Relaxed surfaces of Pr7SBr12 (R-3)

Miller indices refer to the conventional cell with roughly a = 15.2 Å, c = 10.2 Å. A slab's termination, or an adsorbate's site, needn't be the most stable one. Unless it was free, the lattice is the bulk crystal's, which may come from another functional.

A (11-20) slab with O added as an adsorbate (12 Br, 1 O, 7 Pr and 1 S atoms), relaxed in RPBE with the first 13 atoms held:
21
Lattice="9.6718 0 0 3.7254 9.7065 0 0 0 23.837" pbc="T T F"
Br 3.777 0.442 6.624
Br 11.3 8.636 7.683
Br 6.663 3.08 8.195
Pr 8.523 8.098 8.505
Br 5.638 7.008 8.837
Pr 3.923 2.01 9.126
Br 0.957 1.44 9.555
Br 9.565 5.539 9.962
Pr 7.434 0.714 10.065
S 4.836 0 10.669
Pr 6.699 4.853 10.669
Pr 5.963 8.992 11.272
Br 3.833 4.167 11.375
Br 3.078 7.796 11.356
O 7.028 0.273 12.318
Pr 9.898 7.906 12.365
Br 7.923 3.181 12.672
Pr 5.259 1.576 12.944
Br 6.899 6.728 13.026
Br 2.311 1.072 13.604
Br 9.282 9.078 15.025

A (11-20) slab with O added as an adsorbate (12 Br, 1 O, 7 Pr and 1 S atoms), relaxed in RPBE with the first 13 atoms held:
21
Lattice="9.6718 0 0 3.7254 9.7065 0 0 0 23.837" pbc="T T F"
Br 3.777 0.442 6.624
Br 11.3 8.636 7.683
Br 6.663 3.08 8.195
Pr 8.523 8.098 8.505
Br 5.638 7.008 8.837
Pr 3.923 2.01 9.126
Br 0.957 1.44 9.555
Br 9.565 5.539 9.962
Pr 7.434 0.714 10.065
S 4.836 0 10.669
Pr 6.699 4.853 10.669
Pr 5.963 8.992 11.272
Br 3.833 4.167 11.375
O 7.124 6.796 11.629
Br 12.361 8.17 11.63
Pr 9.2 7.608 12.358
Br 7.515 2.7 12.514
Pr 4.643 1.418 13.037
Br 1.728 1.732 13.175
Br 6.958 8.505 14.236
Br 10.304 9.436 14.556

A (11-20) slab (12 Br, 7 Pr and 1 S atoms), relaxed in RPBE with the first 13 atoms held:
20
Lattice="9.6718 0 0 3.7254 9.7065 0 0 0 23.837" pbc="T T F"
Br 3.777 0.442 6.624
Br 11.3 8.636 7.683
Br 6.663 3.08 8.195
Pr 8.523 8.098 8.505
Br 5.638 7.008 8.837
Pr 3.923 2.01 9.126
Br 0.957 1.44 9.555
Br 9.565 5.539 9.962
Pr 7.434 0.714 10.065
S 4.836 0 10.669
Pr 6.699 4.853 10.669
Pr 5.963 8.992 11.272
Br 3.833 4.167 11.375
Br 12.441 8.262 11.772
Pr 9.477 7.694 12.209
Br 7.766 2.701 12.496
Pr 4.876 1.609 12.83
Br 6.735 6.623 13.138
Br 2.101 1.057 13.658
Br 9.632 9.269 14.708

A (11-20) slab with CO added as an adsorbate (12 Br, 1 C, 1 O, 7 Pr and 1 S atoms), relaxed in RPBE with the first 13 atoms held:
22
Lattice="9.6718 0 0 3.7254 9.7065 0 0 0 23.837" pbc="T T F"
Br 3.777 0.442 6.624
Br 11.3 8.636 7.683
Br 6.663 3.08 8.195
Pr 8.523 8.098 8.505
Br 5.638 7.008 8.837
Pr 3.923 2.01 9.126
Br 0.957 1.44 9.555
Br 9.565 5.539 9.962
Pr 7.434 0.714 10.065
S 4.836 0 10.669
Pr 6.699 4.853 10.669
Pr 5.963 8.992 11.272
Br 3.833 4.167 11.375
Br 12.458 8.3 11.769
Pr 9.494 7.664 12.271
Br 7.757 2.699 12.493
Pr 4.872 1.614 12.832
Br 6.685 6.639 13.128
Br 2.097 1.06 13.65
C 10.441 5.799 13.989
Br 9.623 9.338 14.737
O 10.839 5.078 14.783

A (11-20) slab with H added as an adsorbate (12 Br, 1 H, 7 Pr and 1 S atoms), relaxed in RPBE with the first 13 atoms held:
21
Lattice="9.6718 0 0 3.7254 9.7065 0 0 0 23.837" pbc="T T F"
Br 3.777 0.442 6.624
Br 11.3 8.636 7.683
Br 6.663 3.08 8.195
Pr 8.523 8.098 8.505
Br 5.638 7.008 8.837
Pr 3.923 2.01 9.126
Br 0.957 1.44 9.555
Br 9.565 5.539 9.962
Pr 7.434 0.714 10.065
S 4.836 0 10.669
Pr 6.699 4.853 10.669
Pr 5.963 8.992 11.272
Br 3.833 4.167 11.375
H 7.448 7.026 10.888
Br 12.314 8.214 11.763
Pr 9.283 7.624 12.23
Br 7.741 2.687 12.479
Pr 4.848 1.608 12.836
Br 6.546 6.508 13.368
Br 2.072 1.044 13.659
Br 9.485 9.22 14.725

A (11-20) slab with H added as an adsorbate (12 Br, 1 H, 7 Pr and 1 S atoms), relaxed in RPBE with the first 13 atoms held:
21
Lattice="9.6718 0 0 3.7254 9.7065 0 0 0 23.837" pbc="T T F"
Br 3.777 0.442 6.624
Br 11.3 8.636 7.683
Br 6.663 3.08 8.195
Pr 8.523 8.098 8.505
Br 5.638 7.008 8.837
Pr 3.923 2.01 9.126
Br 0.957 1.44 9.555
Br 9.565 5.539 9.962
Pr 7.434 0.714 10.065
S 4.836 0 10.669
Pr 6.699 4.853 10.669
Pr 5.963 8.992 11.272
Br 3.833 4.167 11.375
Br 12.62 7.991 11.478
H 6.896 0.222 12.307
Pr 9.687 7.825 12.264
Br 7.874 2.907 12.502
Pr 5.07 1.554 12.881
Br 6.857 6.649 13.097
Br 2.237 1.024 13.681
Br 9.408 9.141 14.907

A (11-20) slab with N added as an adsorbate (12 Br, 1 N, 7 Pr and 1 S atoms), relaxed in RPBE with the first 13 atoms held:
21
Lattice="9.6718 0 0 3.7254 9.7065 0 0 0 23.837" pbc="T T F"
Br 3.777 0.442 6.624
Br 11.3 8.636 7.683
Br 6.663 3.08 8.195
Pr 8.523 8.098 8.505
Br 5.638 7.008 8.837
Pr 3.923 2.01 9.126
Br 0.957 1.44 9.555
Br 9.565 5.539 9.962
Pr 7.434 0.714 10.065
S 4.836 0 10.669
Pr 6.699 4.853 10.669
Pr 5.963 8.992 11.272
Br 3.833 4.167 11.375
N 6.811 2.648 11.344
Br 12.575 8.276 11.745
Pr 9.642 7.714 12.206
Br 6.916 6.729 13.045
Pr 5.381 2.023 13.055
Br 2.387 1.084 13.511
Br 9.958 9.269 14.613
Br 5.945 3.775 15.137

A (11-20) slab with N added as an adsorbate (12 Br, 1 N, 7 Pr and 1 S atoms), relaxed in RPBE with the first 13 atoms held:
21
Lattice="9.6718 0 0 3.7254 9.7065 0 0 0 23.837" pbc="T T F"
Br 3.777 0.442 6.624
Br 11.3 8.636 7.683
Br 6.663 3.08 8.195
Pr 8.523 8.098 8.505
Br 5.638 7.008 8.837
Pr 3.923 2.01 9.126
Br 0.957 1.44 9.555
Br 9.565 5.539 9.962
Pr 7.434 0.714 10.065
S 4.836 0 10.669
Pr 6.699 4.853 10.669
Pr 5.963 8.992 11.272
Br 3.833 4.167 11.375
Br 3.146 7.768 11.391
N 6.937 0.273 12.252
Pr 9.965 7.901 12.453
Br 7.937 3.221 12.669
Pr 5.286 1.584 13.009
Br 6.872 6.73 13.004
Br 2.267 1.049 13.585
Br 9.214 9.053 15.09

A (11-20) slab with OH added as an adsorbate (12 Br, 1 H, 1 O, 7 Pr and 1 S atoms), relaxed in RPBE with the first 13 atoms held:
22
Lattice="9.6718 0 0 3.7254 9.7065 0 0 0 23.837" pbc="T T F"
Br 3.777 0.442 6.624
Br 11.3 8.636 7.683
Br 6.663 3.08 8.195
Pr 8.523 8.098 8.505
Br 5.638 7.008 8.837
Pr 3.923 2.01 9.126
Br 0.957 1.44 9.555
Br 9.565 5.539 9.962
Pr 7.434 0.714 10.065
S 4.836 0 10.669
Pr 6.699 4.853 10.669
Pr 5.963 8.992 11.272
Br 3.833 4.167 11.375
Br 12.506 8.335 11.785
Br 7.713 2.7 12.465
Pr 9.658 7.558 12.512
Pr 4.811 1.649 12.815
Br 6.684 6.618 13.08
O 10.258 5.826 13.615
Br 2.069 1.026 13.663
H 10.403 5.069 14.196
Br 9.625 9.452 14.786

A (11-20) slab with OH added as an adsorbate (12 Br, 1 H, 1 O, 7 Pr and 1 S atoms), relaxed in RPBE with the first 13 atoms held:
22
Lattice="9.6718 0 0 3.7254 9.7065 0 0 0 23.837" pbc="T T F"
Br 3.777 0.442 6.624
Br 11.3 8.636 7.683
Br 6.663 3.08 8.195
Pr 8.523 8.098 8.505
Br 5.638 7.008 8.837
Pr 3.923 2.01 9.126
Br 0.957 1.44 9.555
Br 9.565 5.539 9.962
Pr 7.434 0.714 10.065
S 4.836 0 10.669
Pr 6.699 4.853 10.669
Pr 5.963 8.992 11.272
Br 3.833 4.167 11.375
Br 12.644 7.828 11.361
Pr 9.686 7.824 12.284
O 7.11 0.288 12.498
Br 7.759 3.214 12.782
Pr 5.028 1.576 12.897
Br 6.819 6.709 13.048
H 7.843 0.344 13.134
Br 2.156 1.066 13.641
Br 9.159 9.06 14.964

A (11-20) slab with OH added as an adsorbate (12 Br, 1 H, 1 O, 7 Pr and 1 S atoms), relaxed in RPBE with the first 13 atoms held:
22
Lattice="9.6718 0 0 3.7254 9.7065 0 0 0 23.837" pbc="T T F"
Br 3.777 0.442 6.624
Br 11.3 8.636 7.683
Br 6.663 3.08 8.195
Pr 8.523 8.098 8.505
Br 5.638 7.008 8.837
Pr 3.923 2.01 9.126
Br 0.957 1.44 9.555
Br 9.565 5.539 9.962
Pr 7.434 0.714 10.065
S 4.836 0 10.669
Pr 6.699 4.853 10.669
Pr 5.963 8.992 11.272
Br 3.833 4.167 11.375
Br 12.411 8.217 11.745
O 6.876 6.779 12.103
Br 7.712 2.678 12.411
Pr 9.449 7.652 12.393
Pr 4.829 1.622 12.833
H 6.919 6.504 13.047
Br 2.116 0.873 13.737
Br 8.889 5.672 14.395
Br 9.771 9.462 14.708

A (10-11) slab (48 Br, 28 Pr and 4 S atoms), relaxed in r2SCAN+rVV10:
80
Lattice="9.2462 0 0 -3.5942 17.6075 0 0 0 31.37" pbc="T T F"
Br 5.634 15.84 7.822
Br 2.774 5.9 7.93
Br 3.274 0.504 8.621
Br 5.598 9.038 8.613
Pr 0.442 1.031 8.703
Br -0.926 12.3 8.998
Pr 5.437 6.16 9.117
Br 5.849 3.224 9.21
Pr -0.901 15.209 9.178
Br -0.91 6.222 9.807
Br 2.019 15.153 9.809
Br 1.787 9.248 10.454
Br 1.735 3.284 10.743
Pr 1.982 6.364 10.738
Pr 4.946 15.281 10.817
Br 8.099 0.618 11.032
Br 4.66 12.292 10.953
Pr 4.567 9.181 11.35
Pr 1.937 0.318 11.606
S 4.554 6.458 11.638
S -1.732 15.211 11.718
Pr -1.73 12.504 11.818
Pr 4.629 3.721 11.881
Br -1.828 9.486 12.315
Br 4.764 0.667 12.426
Pr 7.13 6.536 12.546
Pr 0.848 15.294 12.587
Br 1.135 12.288 12.834
Br 7.424 3.59 13.023
Br 0.804 6.524 13.515
Br 3.763 15.343 13.557
Pr 3.687 6.665 14.211
Br 3.684 9.659 14.21
Br 0.86 0.83 14.302
Pr -2.593 15.417 14.278
Br 6.455 12.429 14.72
Br 3.592 3.687 14.76
Br 6.428 6.838 15.485
Br 0.145 15.649 15.514
Pr 0.038 12.68 15.564
Pr 6.382 3.874 15.806
Br 6.275 0.905 15.856
Br -0.007 9.716 15.885
Br -0.034 4.125 16.65
Br 2.828 12.867 16.61
Pr -0.233 1.137 17.092
Br 5.56 15.724 17.068
Br 2.736 6.895 17.16
Pr 2.733 9.889 17.159
Br 2.657 1.211 17.813
Br 5.617 10.03 17.855
Br -1.004 12.964 18.347
Br 5.285 4.266 18.536
Pr 5.573 1.26 18.783
Pr -0.71 10.018 18.824
Br 1.657 15.887 18.944
Br -0.998 7.068 19.055
Pr 1.791 12.833 19.489
Pr 8.15 4.05 19.552
S 8.152 1.343 19.652
S 1.866 10.096 19.732
Pr 4.483 16.236 19.764
Pr 1.853 7.373 20.02
Br -1.678 15.936 20.338
Br 1.761 4.262 20.417
Pr 1.474 1.273 20.553
Pr 4.439 10.19 20.632
Br 4.686 13.27 20.627
Br 4.633 7.306 20.916
Br 4.401 1.401 21.561
Br -1.916 10.332 21.563
Pr 7.322 1.345 22.192
Br 0.572 13.33 22.16
Pr 0.983 10.394 22.253
Br 7.346 4.254 22.372
Pr 5.978 15.523 22.667
Br 3.146 16.05 22.749
Br 0.823 7.516 22.757
Br 3.647 10.654 23.44
Br 0.786 0.714 23.548

A (01-12) slab (60 Br, 35 Pr and 5 S atoms), relaxed in r2SCAN+rVV10:
100
Lattice="9.2462 0 0 0 14.9413 0 0 0 42.3859" pbc="T T F"
Br 9.112 8.08 7.831
Br 6.308 5.116 8.911
Br 5.335 9.293 9.341
Pr 8.978 5.894 9.788
Pr 8.14 9.597 10.124
Br 2.637 6.307 10.343
Br 1.598 10.564 10.808
Pr 5.535 6.944 11.077
Br 9.164 3.415 11.409
S 8.128 7.482 11.785
Br 5.966 0.554 12.244
Br 7.163 11.601 12.181
Pr 3.17 14.779 12.418
Pr 1.468 8.097 12.452
Br 5.315 4.544 12.933
Br 4.38 8.583 13.328
Pr 8.18 5.324 13.444
Br 3.452 12.262 13.738
Pr 7.264 9.06 13.826
Br 2.345 1.987 14.115
Br 1.771 5.767 14.401
Pr 6.178 13.358 14.487
Pr 5.296 2.128 14.819
Br 0.75 9.862 14.821
Br 9.13 13.892 14.911
Br 8.126 2.9 15.38
Br 7.203 6.847 15.89
Pr 2.828 14.415 15.859
Br 6.316 10.894 16.154
S 5.405 0.019 16.549
Pr 0.785 7.483 16.629
Br 4.437 4.062 16.898
Br 3.659 8.107 17.088
Pr 7.977 0.565 17.223
Br 2.592 12.017 17.631
Br 1.624 1.221 17.998
Br 0.666 4.987 18.24
Pr 5.425 12.82 18.246
Pr 4.538 1.591 18.6
Br 8.883 9.329 18.658
Pr 3.408 5.898 19.145
Br 8.321 13.142 19.082
Br 7.287 2.456 19.484
Pr 2.547 9.581 19.482
Br 6.316 6.311 19.736
Br 5.379 10.378 20.104
Pr 9.244 6.934 20.471
Br 4.318 14.303 20.636
Br 3.507 3.411 20.832
Pr 7.188 0 21.193
S 2.565 7.471 21.193
Br 1.624 11.53 21.554
Br 0.813 0.639 21.75
Pr 5.133 8.007 21.915
Br 8.998 4.563 22.282
Br 8.061 8.63 22.65
Pr 2.584 5.361 22.904
Br 7.09 12.486 22.902
Pr 1.722 9.043 23.241
Br 6.055 1.799 23.304
Br 5.493 5.613 23.728
Pr 0.593 13.351 23.786
Pr 8.952 2.122 24.139
Br 4.465 9.954 24.146
Br 3.507 13.72 24.387
Br 2.539 2.925 24.755
Pr 6.399 14.377 25.163
Br 1.471 6.834 25.298
Br 0.694 10.879 25.487
Pr 4.346 7.459 25.757
S 8.972 14.923 25.837
Br 8.061 4.047 26.232
Pr 2.303 0.526 26.527
Br 7.174 8.094 26.496
Br 6.251 12.041 27.006
Br 5.246 1.05 27.474
Br 4.381 5.08 27.565
Pr 9.081 12.813 27.567
Pr 8.198 1.584 27.899
Br 3.359 9.175 27.984
Br 2.785 12.954 28.271
Br 1.678 2.68 28.647
Pr 7.113 5.881 28.56
Pr 6.196 9.618 28.942
Br 0.751 6.358 29.058
Br 9.062 10.398 29.453
Pr 3.662 6.844 29.934
Pr 1.961 0.163 29.968
Br 8.411 14.387 30.142
Br 7.214 3.34 30.205
S 6.249 7.459 30.601
Br 5.213 11.527 30.977
Pr 8.842 7.997 31.309
Br 3.533 4.378 31.578
Br 2.494 8.634 32.043
Pr 6.237 5.345 32.262
Pr 5.399 9.047 32.598
Br 9.042 5.649 33.045
Br 8.069 9.825 33.475
Br 5.265 6.861 34.554

A (10-11) slab (24 Br, 14 Pr and 2 S atoms), relaxed in r2SCAN+rVV10 with the first 18 atoms held:
40
Lattice="9.2462 0 0 -2.826 8.8037 0 0 0 31.229" pbc="T T F"
Pr 4.365 3.302 12.056
Br 7.29 4.218 12.337
Pr 0.938 4.885 12.627
Br 3.678 6.117 12.94
Br -0.099 7.625 13.573
Br 8.227 0.584 14.194
Pr 1.81 1.566 14.3
Br 4.7 2.269 14.875
Br 0.724 4.096 15.544
Pr 3.594 4.929 15.685
Br 6.465 5.762 15.826
Br 2.488 7.588 16.495
Pr 5.379 8.291 17.07
Br 1.788 0.469 17.176
Br 7.288 2.232 17.797
Br 3.51 3.74 18.43
Pr 6.251 4.972 18.743
Br -0.102 5.64 19.033
Br 3.034 0.855 7.779
Pr -2.416 8.543 8.23
Br 8.265 2.297 8.384
Pr 1.826 3.28 9.223
Br 4.563 4.317 9.24
Br 0.674 6.005 9.764
Pr 2.641 0.037 10.826
Br 6.271 7.501 10.816
Br 5.571 0.726 11.011
Pr 8.483 1.609 11.427
S 1.797 2.459 11.756
Pr 2.807 6.54 19.361
S 5.403 7.426 19.679
Pr -1.228 8.238 19.999
Br 4.472 0.378 20.202
Pr 7.35 1.08 20.567
Br 0.807 2.115 20.843
Br 6.304 3.764 21.497
Br 2.604 5.487 22.076
Pr 5.334 6.485 22.216
Br -1.117 7.228 22.728
Br 7.246 0.198 23.35

A (31-42) slab (48 Br, 28 Pr and 4 S atoms), relaxed in r2SCAN+rVV10 with the first 40 atoms held:
80
Lattice="9.2462 0 0 -2.0577 23.8823 0 0 0 30.4154" pbc="T T F"
Pr 8.23 2.596 13.557
Br 3.639 7.06 13.608
Br -0.338 9.005 13.635
Br 5.382 10.82 13.72
Br 1.636 12.689 13.722
Pr 0.599 15.588 13.708
Pr 6.418 17.271 13.723
Br 5.233 20.023 13.741
Br 1.621 22.015 13.681
Br 5.401 1.634 13.781
Pr 0.768 6.227 13.751
Br 7.104 14.322 13.82
Br 3.492 16.314 13.76
S -0.261 18.168 13.751
Pr 2.307 19.066 13.779
Pr -1.12 20.749 13.793
Br 7.089 23.647 13.779
Br 1.874 3.449 13.867
Br 7.144 5.394 13.893
Pr 2.553 9.859 13.945
Br 2.488 0.698 16.549
Pr -0.248 18.17 16.471
Br 4.407 22.635 16.522
Br 8.208 2.513 16.634
Br 4.462 4.382 16.636
Pr 3.425 7.28 16.622
Pr -0.002 8.963 16.637
Br 4.447 13.707 16.595
Br 0.684 6.014 16.734
Br 6.318 8.006 16.674
S 2.565 9.861 16.665
Pr 5.133 10.758 16.693
Br 8.059 11.716 16.655
Pr 1.706 12.441 16.707
Br 0.669 15.34 16.693
Br 6.169 17.209 16.695
Pr 1.536 21.802 16.665
Br 2.642 19.024 16.781
Br -1.334 20.969 16.807
Pr 5.379 1.551 16.859
Br -1.906 23.591 7.65
Br 5.469 1.292 7.733
Br 1.78 3.427 7.89
Br 7.228 5.269 7.924
Pr 8.267 2.552 8.177
Pr 4.73 22.706 8.482
Br 1.148 15.352 10.557
Br 6.163 17.027 10.599
Br 2.766 0.692 10.746
Br 0.863 6.444 10.742
Br -1.386 20.844 10.718
Pr 5.696 1.649 10.828
S 8.26 2.566 10.849
Pr 1.581 3.476 10.836
Br 4.504 4.415 10.792
Br 2.541 19.091 10.79
Pr 7.02 23.863 10.796
Pr 7.403 5.1 10.866
Pr 7.67 14.611 11.069
Pr -0.201 18.082 11.098
Br 4.237 22.589 11.275
Pr 2.497 9.825 19.374
Br 1.649 3.388 19.526
Pr 4.173 22.875 19.536
Br 7.087 23.499 19.49
Pr 2.81 0.622 19.582
S 5.399 1.575 19.612
Pr 8.026 2.414 19.638
Br 7.235 5.225 19.566
Br 3.474 7.019 19.614
Br -0.228 8.839 19.554
Br 5.279 10.711 19.62
Br 1.599 12.579 19.615
Br 1.458 21.533 19.609
Pr 4.528 4.173 19.66
Pr 5.365 1.385 22.316
Br 4.279 22.493 22.422
Br 2.592 0.481 22.487
Br 8.141 2.343 22.539
Br 4.444 4.175 22.572
